Relaxed structures from a DFT study of these cases:
- an O vacancy near the interface of amorphous HfO2 on amorphous InGaZnO4
- an O vacancy with added F near the interface of amorphous HfO2 on amorphous InGaZnO4

They can include metastable forms and reference structures, such as a clean host or a free molecule. Learned potentials proposed many of the starting structures, and made any amorphous part.

A periodic cell (FGa20Hf40In20O159Zn20, charge +1), relaxed in r2SCAN:
260
Lattice="11 0 0 0 11 0 0 0 26.3517" pbc="T T T"
O 7.871 1.091 0.079
O 6.039 8.456 0.126
In 1.698 9.342 0.261
O 5.15 0.128 0.476
O 4.373 5.741 0.451
Ga 0.851 4.383 0.709
O 3.433 8.319 0.666
Zn 5.172 2.057 0.934
In 9.552 2.188 0.876
O 10.366 5.644 0.89
O 0.181 7.992 1.137
O 7.679 9.815 1.516
O 7.18 5.533 1.617
Zn 6.957 7.598 1.629
In 4.801 9.618 1.836
In 1.858 1.067 1.898
In 9.708 9.535 1.882
O 0.754 10.306 1.934
Zn 7.251 0.642 2.017
O 0.696 2.875 1.985
O 1.804 5.379 2.045
O 3.602 2.206 2.164
Ga 8.973 5.612 2.236
In 3.621 6.648 2.187
O 6.479 2.483 2.363
O 8.755 7.51 2.366
Ga 0.655 6.837 2.517
O 9.173 3.773 2.625
Zn 6.075 4.324 2.62
O 9.161 1.046 2.764
Zn 2.896 3.836 2.842
O 5.322 7.797 2.826
O 3.239 10.547 2.938
O 2.028 7.892 3.086
O 5.899 10.92 3.327
O 4.468 4.9 3.404
Zn 4.365 1.097 3.667
Zn 8.037 2.533 3.697
O 10.463 6.002 3.677
Ga 1.707 9.677 3.677
In 10.995 3.92 3.755
O 10.193 9.36 3.958
O 1.196 0.686 4.103
O 7.642 6.033 4.525
O 1.91 3.827 4.636
In 9.037 7.68 4.586
In 10.117 0.392 4.66
In 5.693 7.167 4.791
Ga 6.714 10.385 4.871
O 3.571 6.655 4.994
O 6.971 3.211 5.131
O 7.167 8.661 5.084
O 3.924 2.292 5.239
O 10.412 2.636 5.288
O 8.068 0.579 5.384
In 3.761 4.63 5.538
O 1.898 9.256 5.479
In 1.874 1.876 5.635
Ga 7.325 4.827 5.871
O 5.452 0.074 6.045
Zn 5.616 2.105 6.058
Ga 2.862 7.858 6.145
O 5.658 5.528 6.314
O 9.879 7.595 6.519
O 10.763 10.82 6.553
O 4.662 8.337 6.686
Zn 0.349 8.938 6.732
Ga 10.563 3.194 7.047
Ga 7.926 1.002 7.181
O 8.386 4.875 7.394
Ga 4.827 10.014 7.372
O 0.077 4.877 7.455
O 1.058 2.099 7.566
O 3.267 4.399 7.574
Ga 9.738 6.176 7.625
O 1.831 7.432 7.58
O 6.524 2.106 7.738
Zn 5.527 6.89 7.729
F 3.055 10.495 7.801
O 9.241 2.217 7.869
Zn 1.786 5.59 8.12
O 8.469 10.665 8.292
In 10.481 0.404 8.504
O 7.183 7.215 8.671
O 0.528 9.507 8.838
O 5.736 10.342 8.877
In 7.763 3.463 8.959
Zn 2.086 2.191 9.156
Ga 4.212 4.436 9.25
O 4.508 6.335 9.25
In 7.518 9.141 9.246
Zn 5.552 1.263 9.416
O 10.189 6.686 9.387
O 3.989 2.571 9.526
Ga 2.259 9.737 9.48
O 6.098 4.418 10
O 3.722 8.794 9.984
O 2.389 5.331 10.138
Ga 10.812 8.326 10.087
O 2.173 0.37 10.242
O 7.177 1.91 10.309
O 10.153 0.982 10.452
Ga 3.177 7.041 10.53
O 9.006 3.941 10.6
In 6.332 6.535 10.555
O 9.222 9.071 10.639
Ga 9.626 5.653 10.82
O 1.431 2.661 10.948
O 1.434 8.02 10.98
O 6.472 8.721 11.075
Ga 4.898 9.734 11.165
O 5.078 0.547 11.267
In 8.353 0.567 11.331
Zn 0.708 0.642 11.595
In 3.451 1.767 11.561
O 8.17 6.406 11.635
Zn 6.751 3.255 11.728
Ga 1.731 4.325 11.658
O 0.019 5.142 11.896
O 4.559 6.685 11.867
O 3.556 3.847 12.106
In 9.827 3.175 12.45
In 8.566 8.418 12.578
O 0.31 9.957 12.555
O 4.187 9.323 12.818
O 7.946 2.103 12.888
Ga 4.482 5.17 12.881
Ga 1.077 8.33 12.942
O 8.079 10.469 13.032
O 6.206 4.479 13.134
O 10.814 1.562 13.226
O 2.67 0.974 13.312
O 10.411 7.455 13.282
O 2.02 6.7 13.4
Zn 5.511 8.194 13.53
O 1.259 3.912 13.582
Zn 7.761 5.744 13.696
O 7.213 7.579 13.862
O 9.412 4.577 13.969
Zn 10.313 10.71 13.961
Hf 0.243 5.7 14.097
Zn 3.28 10.294 14.181
Hf 1.48 2.113 14.466
Hf 7.457 0.945 14.632
O 4.268 5.505 14.695
O 1.841 8.84 14.738
O 5.688 2.244 15.073
Hf 2.987 7.127 15.25
O 4.713 8.194 15.349
Hf 5.67 4.22 15.407
O 9.013 10.872 15.392
O 0.709 0.309 15.52
O 7.355 5.169 15.647
O 8.477 2.348 15.707
O 6.114 10.814 15.722
O 2.929 2.618 15.837
O 1.657 5.651 15.802
O 0.15 2.794 15.922
O 10.212 6.011 15.875
O 3.376 10.715 16.07
Hf 9.198 4.268 16.184
Hf 4.549 1.25 16.524
Hf 10.045 1.164 16.573
Hf 1.311 9.722 16.721
Hf 5.849 9.037 16.786
O 7.525 8.046 16.927
O 2.404 7.84 17.127
O 10.804 8.253 17.128
O 5.392 4.286 17.34
Hf 0.602 6.404 17.425
Hf 1.78 3.35 17.466
O 10.89 4.34 17.636
O 10.49 10.601 17.826
O 5.098 7.408 17.927
O 5.867 1.473 18.036
O 8.316 4.631 17.95
Hf 9.046 8.757 18.138
Hf 6.749 6.11 18.16
O 9.346 1.993 18.288
O 3.479 2.274 18.258
O 2.255 10.257 18.352
O 2.116 5.144 18.54
O 5.108 9.929 18.525
O 1.036 1.973 18.636
O 7.965 10.406 18.563
Hf 3.552 8.498 19.006
Hf 5.215 3.215 19.151
O 8.12 7.191 19.201
Hf 9.833 3.8 19.298
O 10.598 6.126 19.31
Hf 9.668 0.438 19.633
Hf 6.316 0.257 19.747
Hf 2.564 0.845 19.672
O 5.847 5.29 19.709
O 1.676 7.775 19.684
O 9.985 8.914 19.98
O 6.846 2.507 20.157
O 4.562 1.281 20.37
Hf 1.394 5.768 20.362
O 8.643 4.797 20.541
O 0.506 0.176 20.611
O 2.997 9.931 20.613
O 0.437 4.034 20.715
O 4.269 7.602 20.655
O 9.691 2.219 20.752
O 4.157 3.836 20.786
O 8.115 0.18 20.925
Hf 9.271 6.718 20.903
Hf 0.808 9.126 21.026
O 2.27 1.995 21.376
O 5.986 9.937 21.445
Hf 4.676 5.726 21.582
Hf 7.533 3.552 21.718
O 0.175 7.033 21.745
Hf 0.381 2.239 21.86
O 7.904 7.848 21.853
O 2.554 5.939 21.982
Hf 4.186 9.238 22.244
Hf 4.119 2.344 22.316
O 6.515 5.213 22.286
Hf 7.899 9.796 22.395
O 2.08 8.701 22.603
O 10.064 9.562 22.582
O 4.03 0.242 22.837
O 6.156 2.431 22.868
O 8.966 5.674 22.859
O 5.09 7.402 23.08
O 8.707 2.909 23.241
O 4.148 4.298 23.212
Hf 1.541 6.972 23.44
O 0.602 0.832 23.464
O 0.41 3.409 23.508
Hf 7.244 6.746 23.535
O 8.508 0.132 24.031
O 7.237 8.778 24.117
O 3.242 2.129 24.302
Hf 9.704 4.427 24.309
Hf 10.4 10.427 24.371
O 3.963 9.282 24.495
O 6.112 0.328 24.584
Hf 7.294 2.018 24.568
O 0.103 6.031 24.595
O 2.962 6.364 24.707
Hf 4.112 0.251 24.863
O 5.877 5.871 24.875
O 0.619 8.645 24.896
Hf 1.202 2.088 25
Hf 4.005 4.384 25.176
O 8.477 6.372 25.257
Hf 4.584 7.456 25.308
O 8.255 3.616 25.597
O 5.57 3.093 25.698
Hf 10.155 7.285 25.848
Hf 7.284 10.039 25.779
O 10.746 3.377 25.91
O 9.303 9.256 25.886
O 10.795 0.826 25.951
O 2.259 3.725 26.029
O 2.368 0.391 26.129
Zn 6.948 4.924 26.16

A periodic cell (FGa20Hf40In20O159Zn20, net moment 1 μB), relaxed in r2SCAN:
260
Lattice="11 0 0 0 11 0 0 0 26.3517" pbc="T T T"
O 7.874 1.042 0.052
O 6.05 8.397 0.097
In 1.724 9.31 0.23
O 4.381 5.698 0.421
O 5.181 0.083 0.457
Ga 0.863 4.344 0.714
O 3.434 8.257 0.664
In 9.53 2.163 0.886
O 10.363 5.585 0.872
Zn 5.222 2.023 0.985
O 0.223 7.942 1.125
O 7.625 9.772 1.528
Zn 6.978 7.498 1.583
O 7.179 5.428 1.679
In 4.841 9.561 1.811
O 0.736 10.287 1.834
In 1.872 1.043 1.883
In 9.695 9.548 1.857
O 0.744 2.844 1.973
O 1.839 5.372 1.99
Zn 7.258 0.591 2.059
O 3.65 2.156 2.189
Ga 8.993 5.51 2.229
In 3.639 6.594 2.184
O 6.61 2.419 2.338
O 8.782 7.454 2.305
Ga 0.661 6.779 2.501
O 9.239 0.867 2.647
O 9.218 3.662 2.638
O 5.354 7.741 2.772
O 3.197 10.452 2.808
Zn 2.95 3.779 2.896
Zn 6.184 4.207 2.879
O 1.992 7.833 3.17
O 5.841 10.85 3.394
O 4.511 4.896 3.457
O 10.458 5.928 3.643
Ga 1.629 9.629 3.581
Zn 4.229 0.937 3.698
Zn 8.129 2.438 3.818
In 0.093 3.835 3.787
O 10.32 9.281 3.927
O 1.195 0.607 4.054
O 7.665 5.953 4.516
In 9.107 7.595 4.524
In 10.164 0.36 4.585
O 1.99 3.969 4.588
In 5.783 7.118 4.721
Ga 6.809 10.348 4.846
O 6.773 3.235 5.024
O 3.676 6.796 4.985
O 7.254 8.616 5.006
O 8.146 0.643 5.229
O 10.217 2.609 5.199
O 3.732 1.703 5.396
O 2.133 9.494 5.462
In 3.645 4.769 5.565
Ga 7.274 4.773 5.881
In 1.976 0.669 6.028
Zn 5.427 2.144 6.067
Ga 2.965 7.992 6.131
O 5.945 0.051 6.343
O 5.645 5.559 6.329
O 9.901 7.516 6.483
O 10.965 10.734 6.49
O 4.686 8.442 6.807
Zn 0.376 8.799 6.799
Ga 10.657 3.045 6.938
Ga 7.748 0.959 7.074
O 8.349 4.868 7.383
O 1.773 7.405 7.381
O 0.092 4.75 7.452
Ga 4.911 10.087 7.509
O 1.03 1.902 7.603
O 3.279 4.441 7.605
Ga 9.771 6.072 7.562
O 6.475 2.221 7.703
Zn 5.564 6.926 7.719
F 3.201 10.827 7.722
O 9.217 2.144 7.754
Zn 1.76 5.597 8.136
O 8.45 10.58 8.079
In 10.406 0.384 8.447
O 7.184 7.263 8.698
In 7.845 3.422 8.915
O 0.518 9.508 8.852
O 5.708 10.396 9.093
Zn 2.069 2.215 9.15
Ga 4.331 4.419 9.183
O 4.542 6.321 9.26
O 10.195 6.648 9.339
In 7.531 9.186 9.274
Zn 5.541 1.362 9.455
O 3.967 2.602 9.539
Ga 2.091 9.656 9.897
O 6.146 4.413 9.99
Ga 10.729 8.3 10.042
O 3.701 8.807 9.972
O 2.275 5.486 10.152
O 2.184 0.383 10.347
O 7.211 1.916 10.277
O 10.102 0.942 10.415
Ga 3.259 7.039 10.526
O 9.019 3.935 10.603
In 6.367 6.545 10.556
O 9.196 9.073 10.659
Ga 9.616 5.653 10.799
O 1.406 2.717 10.933
O 1.375 8.162 10.985
O 6.474 8.74 11.12
Ga 4.933 9.831 11.103
In 8.322 0.578 11.362
O 5.106 0.653 11.358
Zn 0.642 0.742 11.592
In 3.432 1.819 11.595
Ga 1.697 4.393 11.635
O 8.184 6.413 11.65
Zn 6.74 3.269 11.699
O 10.987 5.198 11.923
O 4.594 6.712 11.893
O 3.524 3.922 12.061
In 9.78 3.222 12.484
In 8.529 8.433 12.605
O 0.314 10.04 12.592
O 4.143 9.386 12.744
O 7.912 2.127 12.895
Ga 4.481 5.183 12.889
Ga 1.033 8.403 12.992
O 6.194 4.478 13.144
O 8.092 10.489 13.077
O 10.784 1.614 13.238
O 10.386 7.516 13.33
O 2.675 1.043 13.36
O 1.989 6.764 13.4
Zn 5.451 8.207 13.438
O 1.246 3.958 13.585
Zn 7.728 5.769 13.718
O 7.151 7.591 13.858
O 9.385 4.62 13.996
Zn 10.269 10.756 13.974
Hf 0.225 5.743 14.108
Zn 3.29 10.331 14.163
Hf 1.456 2.163 14.478
Hf 7.434 0.972 14.652
O 4.245 5.52 14.7
O 1.829 8.886 14.756
O 5.668 2.264 15.085
Hf 2.974 7.161 15.247
O 4.692 8.232 15.297
Hf 5.652 4.24 15.416
O 8.989 10.9 15.427
O 0.694 0.352 15.537
O 8.458 2.377 15.717
O 7.33 5.201 15.677
O 6.096 10.836 15.728
O 1.639 5.689 15.799
O 2.906 2.653 15.856
O 0.117 2.831 15.93
O 10.198 6.039 15.896
O 3.366 10.739 16.063
Hf 9.193 4.291 16.198
Hf 4.529 1.273 16.535
Hf 10.031 1.188 16.59
Hf 1.302 9.756 16.722
Hf 5.83 9.041 16.759
O 7.516 8.072 16.919
O 2.4 7.865 17.127
O 10.801 8.278 17.13
O 5.369 4.279 17.344
Hf 0.599 6.432 17.437
Hf 1.77 3.368 17.487
O 10.884 4.361 17.649
O 10.486 10.622 17.834
O 5.084 7.407 17.892
O 5.855 1.474 18.042
O 8.305 4.636 17.958
Hf 9.037 8.773 18.136
Hf 6.742 6.118 18.152
O 9.33 2.004 18.306
O 3.468 2.281 18.272
O 2.26 10.275 18.35
O 2.114 5.164 18.542
O 5.109 9.921 18.517
O 1.021 1.985 18.644
O 7.964 10.423 18.568
Hf 3.544 8.506 19.005
Hf 5.217 3.218 19.16
O 8.111 7.199 19.192
Hf 9.828 3.803 19.306
O 10.586 6.142 19.312
Hf 9.661 0.441 19.647
Hf 2.556 0.848 19.684
O 5.836 5.301 19.697
O 1.66 7.785 19.679
Hf 6.31 0.252 19.751
O 9.975 8.933 19.975
O 6.844 2.509 20.166
O 4.558 1.275 20.374
Hf 1.386 5.781 20.369
O 8.626 4.794 20.534
O 0.506 0.179 20.608
O 4.262 7.598 20.647
O 2.994 9.931 20.612
O 0.431 4.043 20.71
O 9.682 2.226 20.769
O 4.156 3.833 20.785
O 8.106 0.18 20.933
Hf 9.259 6.705 20.905
Hf 0.788 9.131 21.039
O 2.267 2.002 21.381
O 5.983 9.921 21.439
Hf 4.675 5.722 21.585
Hf 7.546 3.539 21.738
O 0.163 7.026 21.746
Hf 0.378 2.248 21.873
O 7.9 7.828 21.853
O 2.55 5.938 21.98
Hf 4.178 9.224 22.248
Hf 4.124 2.335 22.318
O 6.515 5.2 22.277
Hf 7.897 9.777 22.393
O 2.076 8.69 22.598
O 10.074 9.55 22.564
O 4.023 0.223 22.834
O 6.16 2.42 22.869
O 8.961 5.64 22.856
O 5.086 7.382 23.081
O 4.15 4.288 23.203
O 8.711 2.894 23.267
O 0.601 0.817 23.443
Hf 1.527 6.963 23.449
O 0.407 3.405 23.514
Hf 7.254 6.717 23.554
O 8.514 0.109 24.011
O 7.256 8.755 24.112
O 3.258 2.122 24.291
Hf 9.684 4.423 24.353
Hf 10.397 10.414 24.371
O 3.96 9.261 24.502
O 6.117 0.298 24.555
Hf 7.303 1.99 24.578
O 0.096 6.018 24.599
O 2.95 6.333 24.694
Hf 4.119 0.237 24.861
O 5.895 5.834 24.873
O 0.609 8.622 24.881
Hf 1.195 2.063 24.995
Hf 3.993 4.339 25.169
O 8.488 6.339 25.255
Hf 4.582 7.41 25.302
O 8.232 3.597 25.62
O 5.563 3.055 25.715
Hf 7.267 10.018 25.783
O 10.789 0.805 25.914
O 10.74 3.338 25.913
Hf 10.154 7.265 25.871
O 9.301 9.243 25.906
O 2.252 3.688 26.007
O 2.374 0.381 26.099
Zn 6.844 4.824 26.236

A periodic cell (FGa20Hf40In20O159Zn20, charge +1), relaxed in r2SCAN:
260
Lattice="11 0 0 0 11 0 0 0 26.3517" pbc="T T T"
O 7.883 1.134 0.094
O 6.062 8.424 0.129
In 1.723 9.33 0.259
O 4.373 5.722 0.422
O 5.204 0.088 0.463
Ga 0.849 4.346 0.707
O 3.452 8.295 0.66
Zn 5.253 2.038 0.891
In 9.618 2.118 0.915
O 10.392 5.607 0.876
O 0.209 7.972 1.147
O 7.695 9.821 1.51
Zn 6.959 7.469 1.575
O 7.165 5.393 1.678
In 4.855 9.576 1.832
In 1.92 1.034 1.911
In 9.722 9.52 1.871
O 0.715 2.82 1.961
O 0.802 10.273 1.965
Zn 7.32 0.626 2.083
O 3.622 2.223 2.059
O 1.816 5.321 2.072
Ga 8.989 5.527 2.196
In 3.652 6.595 2.166
O 8.756 7.434 2.299
O 6.365 2.301 2.522
Ga 0.679 6.807 2.515
O 9.196 3.688 2.611
O 9.262 0.94 2.735
O 5.352 7.737 2.796
Zn 2.947 3.798 2.856
Zn 6.25 4.185 2.93
O 3.303 10.552 2.901
O 2.076 7.837 3.091
O 4.514 4.863 3.432
O 5.931 10.78 3.379
Zn 4.63 1.238 3.48
Ga 1.813 9.643 3.638
In 0.074 3.87 3.741
O 10.481 5.947 3.655
Zn 8.297 2.427 3.917
O 10.167 9.291 3.934
O 1.267 0.681 4.135
O 7.639 5.997 4.516
In 9.063 7.604 4.545
In 10.23 0.308 4.646
O 1.954 3.697 4.675
In 5.731 7.138 4.754
Ga 6.859 10.334 4.859
O 6.939 3.319 5.004
O 3.633 6.674 5.014
O 4.062 2.249 5.128
O 7.213 8.598 5.114
O 10.187 2.668 5.186
O 8.174 0.639 5.272
In 3.761 4.632 5.509
O 1.908 9.264 5.455
In 2.144 1.65 5.721
Ga 7.328 4.854 5.916
Zn 5.678 2.178 6.027
Ga 2.857 7.867 6.127
O 5.927 0.104 6.276
O 5.66 5.556 6.35
O 9.894 7.51 6.482
O 10.746 10.706 6.548
O 4.575 8.476 6.737
Zn 0.359 8.846 6.739
Ga 10.573 3.097 6.945
Ga 7.784 0.93 7.104
F 3.241 0.237 7.227
Ga 4.765 10.177 7.344
O 8.392 4.858 7.414
O 1.057 2.036 7.484
O 3.299 4.324 7.538
O 0.09 4.766 7.465
O 1.766 7.335 7.478
Ga 9.798 6.097 7.586
O 6.519 2.205 7.728
Zn 5.435 6.98 7.704
O 9.225 2.135 7.785
Zn 1.8 5.518 8.125
O 8.358 10.623 8.231
In 10.39 0.341 8.452
O 7.075 7.261 8.667
O 0.442 9.457 8.845
In 7.852 3.387 8.941
O 5.519 10.357 8.979
Zn 2.071 2.117 9.097
Ga 4.384 4.326 9.097
O 4.48 6.228 9.217
In 7.366 9.183 9.256
Zn 5.536 1.284 9.449
O 10.084 6.654 9.372
O 3.973 2.543 9.503
O 6.15 4.376 9.939
Ga 1.983 9.566 9.922
Ga 10.601 8.312 10.049
O 3.597 8.722 9.969
O 2.175 5.461 10.149
O 2.168 0.321 10.246
O 7.194 1.853 10.292
O 10.129 0.943 10.4
In 6.321 6.509 10.528
Ga 3.22 6.948 10.491
O 8.953 3.917 10.649
O 9.073 9.114 10.656
Ga 9.568 5.633 10.829
O 1.423 2.661 10.887
O 1.235 8.136 10.995
O 6.357 8.718 11.079
Ga 4.805 9.773 11.089
O 5.051 0.581 11.33
In 8.367 0.533 11.352
Zn 0.666 0.74 11.59
In 3.421 1.798 11.562
Ga 1.663 4.341 11.615
O 8.127 6.417 11.638
Zn 6.752 3.231 11.697
O 10.946 5.142 11.921
O 4.561 6.657 11.85
O 3.504 3.889 12.03
In 9.752 3.209 12.524
In 8.486 8.426 12.621
O 0.271 10.037 12.574
O 4.041 9.326 12.735
O 7.913 2.093 12.89
Ga 4.459 5.143 12.872
Ga 0.983 8.39 12.979
O 6.176 4.45 13.112
O 8.028 10.471 13.062
O 10.78 1.605 13.225
O 2.625 1.016 13.307
O 10.337 7.492 13.304
O 1.949 6.757 13.386
Zn 5.395 8.194 13.425
O 1.237 3.941 13.567
Zn 7.684 5.757 13.714
O 7.093 7.578 13.844
O 9.353 4.624 13.998
Zn 10.285 10.756 13.99
Hf 0.209 5.728 14.101
Zn 3.237 10.317 14.155
Hf 1.456 2.152 14.478
Hf 7.418 0.958 14.645
O 4.227 5.515 14.672
O 1.781 8.874 14.747
O 5.655 2.258 15.085
Hf 2.945 7.159 15.23
O 4.664 8.227 15.291
Hf 5.62 4.233 15.422
O 8.98 10.894 15.41
O 0.683 0.349 15.526
O 8.448 2.372 15.703
O 7.303 5.188 15.664
O 6.08 10.828 15.724
O 2.907 2.649 15.842
O 1.626 5.677 15.787
O 0.11 2.828 15.914
O 10.186 6.035 15.886
O 3.339 10.739 16.044
Hf 9.171 4.29 16.196
Hf 4.524 1.256 16.535
Hf 10.016 1.193 16.58
Hf 5.817 9.03 16.748
Hf 1.286 9.753 16.726
O 7.509 8.072 16.917
O 2.383 7.864 17.114
O 10.785 8.275 17.132
O 5.348 4.288 17.346
Hf 0.587 6.429 17.428
Hf 1.765 3.37 17.48
O 10.877 4.361 17.637
O 10.483 10.627 17.825
O 5.074 7.409 17.89
O 5.854 1.48 18.038
O 8.294 4.649 17.955
Hf 9.028 8.777 18.139
Hf 6.736 6.125 18.157
O 9.326 2.016 18.291
O 3.462 2.278 18.262
O 2.254 10.281 18.346
O 2.106 5.163 18.535
O 5.104 9.932 18.498
O 1.016 1.997 18.648
O 7.966 10.434 18.57
Hf 3.542 8.514 18.998
Hf 5.208 3.219 19.157
O 8.102 7.21 19.197
Hf 9.832 3.815 19.303
O 10.587 6.143 19.308
Hf 9.662 0.455 19.639
Hf 6.313 0.262 19.745
Hf 2.552 0.856 19.684
O 5.835 5.304 19.702
O 1.665 7.791 19.676
O 9.975 8.926 19.978
O 6.843 2.517 20.158
O 4.557 1.288 20.37
Hf 1.388 5.787 20.364
O 8.633 4.812 20.533
O 0.504 0.184 20.61
O 4.267 7.614 20.64
O 2.996 9.941 20.607
O 9.693 2.234 20.744
O 0.43 4.053 20.72
O 4.154 3.841 20.785
O 8.112 0.193 20.935
Hf 9.262 6.729 20.902
Hf 0.795 9.136 21.029
O 2.265 2.005 21.389
O 5.986 9.939 21.435
Hf 4.681 5.737 21.58
Hf 7.542 3.558 21.721
O 0.169 7.04 21.743
Hf 0.374 2.257 21.873
O 7.905 7.856 21.862
O 2.555 5.953 21.975
Hf 4.186 9.238 22.238
Hf 4.126 2.348 22.316
O 6.519 5.219 22.282
Hf 7.896 9.8 22.402
O 2.078 8.709 22.598
O 10.067 9.561 22.579
O 4.035 0.245 22.836
O 6.171 2.444 22.872
O 8.964 5.668 22.856
O 5.088 7.401 23.07
O 8.754 2.888 23.209
O 4.149 4.302 23.2
Hf 1.538 6.978 23.441
O 0.599 0.832 23.462
O 0.435 3.413 23.518
Hf 7.254 6.744 23.553
O 8.524 0.135 24.044
O 7.231 8.79 24.122
O 3.263 2.136 24.312
Hf 9.704 4.431 24.309
Hf 10.411 10.412 24.376
Hf 7.343 2.018 24.549
O 3.981 9.28 24.487
O 6.13 0.346 24.579
O 0.105 6.031 24.592
O 2.963 6.361 24.695
Hf 4.133 0.247 24.86
O 5.889 5.876 24.876
O 0.631 8.635 24.898
Hf 1.21 2.07 25
Hf 3.983 4.373 25.159
O 8.486 6.405 25.26
Hf 4.59 7.448 25.296
O 8.214 3.67 25.517
O 5.578 3.116 25.7
Hf 7.282 10.049 25.794
O 10.722 3.331 25.908
Hf 10.164 7.279 25.859
O 9.317 9.255 25.893
O 10.834 0.777 25.96
O 2.235 3.731 25.997
O 2.397 0.372 26.122
Zn 6.833 4.841 26.215
